Relaxed structures from a DFT study of the reaction H* + H* → H2(g) (recombinative desorption) at neighbouring atoms of two dimers in one row (Si-H and C-H) on H-covered Si(001)-2×1

They can include metastable forms and reference structures, such as a clean host or a free molecule. Learned potentials proposed many of the starting structures, and made any amorphous part.

A slab (CH48Si111), relaxed in r2SCAN+rVV10 with the first 64 atoms held:
160
Lattice="15.3748 0 0 0 15.3748 0 0 0 25" pbc="T T F"
H 1.922 0.789 6
H 5.766 0.789 6
H 9.609 0.789 6
H 13.453 0.789 6
H 1.922 3.055 6
H 5.766 3.055 6
H 9.609 3.055 6
H 13.453 3.055 6
H 1.922 4.633 6
H 5.766 4.633 6
H 9.609 4.633 6
H 13.453 4.633 6
H 1.922 6.899 6
H 5.766 6.899 6
H 9.609 6.899 6
H 13.453 6.899 6
H 1.922 8.476 6
H 5.766 8.476 6
H 9.609 8.476 6
H 13.453 8.476 6
H 1.922 10.742 6
H 5.766 10.742 6
H 9.609 10.742 6
H 13.453 10.742 6
H 1.922 12.32 6
H 5.766 12.32 6
H 9.609 12.32 6
H 13.453 12.32 6
H 1.922 14.586 6
H 5.766 14.586 6
H 9.609 14.586 6
H 13.453 14.586 6
Si 1.922 1.922 6.968
Si 5.766 1.922 6.968
Si 9.609 1.922 6.968
Si 13.453 1.922 6.968
Si 1.922 5.766 6.968
Si 5.766 5.766 6.968
Si 9.609 5.766 6.968
Si 13.453 5.766 6.968
Si 1.922 9.609 6.968
Si 5.766 9.609 6.968
Si 9.609 9.609 6.968
Si 13.453 9.609 6.968
Si 1.922 13.453 6.968
Si 5.766 13.453 6.968
Si 9.609 13.453 6.968
Si 13.453 13.453 6.968
Si 0 1.922 8.327
Si 3.844 1.922 8.327
Si 7.687 1.922 8.327
Si 11.531 1.922 8.327
Si 0 5.766 8.327
Si 3.844 5.766 8.327
Si 7.687 5.766 8.327
Si 11.531 5.766 8.327
Si 0 9.609 8.327
Si 3.844 9.609 8.327
Si 7.687 9.609 8.327
Si 11.531 9.609 8.327
Si 0 13.453 8.327
Si 3.844 13.453 8.327
Si 7.687 13.453 8.327
Si 11.531 13.453 8.327
Si 7.644 0.002 9.678
Si 11.568 0.001 9.683
Si 3.878 3.844 9.688
Si 7.654 3.844 9.687
Si 11.555 3.844 9.693
Si 15.337 3.844 9.687
Si 3.886 7.694 9.696
Si 7.644 7.685 9.678
Si 11.568 7.686 9.683
Si 15.338 7.691 9.691
Si 3.869 11.531 9.674
Si 7.652 11.531 9.674
Si 11.585 11.531 9.663
Si 15.347 11.531 9.683
Si 3.886 15.368 9.696
Si 15.338 15.371 9.691
Si 9.601 0.025 10.933
Si 9.601 7.662 10.933
Si 9.63 11.531 10.907
Si 1.92 3.844 10.959
Si 9.599 3.844 10.977
Si 1.923 7.69 10.961
Si 1.924 11.531 10.959
Si 1.923 15.372 10.961
Si 5.77 3.844 11.134
Si 13.447 3.844 11.134
Si 13.445 7.697 11.143
Si 5.753 11.531 11.104
Si 13.458 11.531 11.12
Si 13.445 15.365 11.142
Si 5.781 7.711 11.153
Si 5.781 15.352 11.153
Si 9.621 9.6 12.197
Si 9.621 13.462 12.197
Si 1.92 1.921 12.274
Si 9.598 1.915 12.289
Si 1.92 5.766 12.274
Si 9.598 5.772 12.288
Si 1.927 9.612 12.278
Si 1.927 13.45 12.278
Si 5.769 1.913 12.533
Si 13.444 1.918 12.538
Si 5.769 5.775 12.533
Si 13.444 5.769 12.538
Si 13.436 9.633 12.543
Si 13.436 13.429 12.543
Si 5.806 9.659 12.553
Si 5.806 13.403 12.553
Si 7.893 9.848 13.741
Si 7.893 13.214 13.741
Si 0.108 1.92 13.77
Si 3.734 1.92 13.766
Si 7.789 1.861 13.789
Si 11.411 1.912 13.782
Si 0.108 5.767 13.77
Si 3.734 5.768 13.766
Si 7.789 5.826 13.789
Si 11.411 5.776 13.782
Si 0.107 9.615 13.77
Si 3.748 9.619 13.769
Si 11.37 9.634 13.75
Si 0.107 13.447 13.77
Si 3.749 13.443 13.769
Si 11.37 13.428 13.75
C 8.437 11.531 14.585
Si 10.404 11.531 14.813
Si 0.719 3.844 14.987
Si 3.127 3.844 14.985
Si 8.389 3.844 14.99
Si 10.799 3.844 14.991
Si 0.722 7.691 14.985
Si 3.132 7.693 14.983
Si 10.797 7.717 14.979
Si 8.394 7.833 14.967
Si 0.718 11.531 14.996
Si 3.123 11.531 14.995
Si 8.394 15.229 14.967
Si 10.797 15.345 14.98
Si 0.721 15.37 14.985
Si 3.132 15.369 14.983
H 8.046 11.531 15.611
H 10.645 11.531 16.286
H 3.663 -0.001 16.378
H 0.186 3.843 16.382
H 3.663 3.844 16.379
H 7.87 3.843 16.39
H 11.327 3.844 16.387
H 0.192 7.691 16.382
H 3.663 7.689 16.378
H 11.336 7.743 16.371
H 7.867 7.813 16.366
H 0.179 11.531 16.388
H 3.66 11.531 16.389
H 7.867 15.249 16.366
H 11.337 15.319 16.371
H 0.192 15.37 16.382
